Relaxed crystal structures

Sr3Fe3TaSi2O14 (P321), relaxed in r2SCAN:
{"group": "P321", "cell": {"a": 8.332, "c": 5.128}, "sites": [["Sr", "3e", 0.43, 0, 0], ["Fe", "3f", 0.7502, 0, 0.5], ["Ta", "1a", 0, 0, 0], ["Si", "2d", "1/3", "2/3", 0.4614], ["O", "2d", "1/3", "2/3", 0.7732], ["O", "6g", 0.0883, 0.2199, 0.7704], ["O", "6g", 0.1674, 0.6925, 0.3291]]}

Sr3Fe3TaSi2O14 (P321), relaxed in PBE0:
{"group": "P321", "cell": {"a": 8.344, "c": 5.128}, "sites": [["Sr", "3e", 0.4281, 0, 0], ["Fe", "3f", 0.7492, 0, 0.5], ["Ta", "1a", 0, 0, 0], ["Si", "2d", "1/3", "2/3", 0.4612], ["O", "2d", "1/3", "2/3", 0.7724], ["O", "6g", 0.0887, 0.219, 0.7703], ["O", "6g", 0.1663, 0.6905, 0.3303]]}

Sr8V6O19 (C2/m), relaxed in r2SCAN:
{"group": "C2/m", "cell": {"a": 5.441, "b": 28.008, "c": 5.44, "beta": 90.23}, "sites": [["Sr", "8j", 0.254, 0.0713, 0.7459], ["Sr", "8j", 0.2535, 0.2028, 0.7462], ["V", "4i", 0.2594, 0, 0.2594], ["V", "8j", 0.2465, 0.1393, 0.2462], ["O", "2b", 0, 0.5, 0], ["O", "2c", 0, 0, 0.5], ["O", "2d", 0, 0.5, 0.5], ["O", "8j", 0.2276, 0.0656, 0.2279], ["O", "8j", 0.2592, 0.2088, 0.257], ["O", "4g", 0, 0.1404, 0], ["O", "4g", 0, 0.3629, 0], ["O", "4h", 0, 0.1374, 0.5], ["O", "4h", 0, 0.3664, 0.5]]}
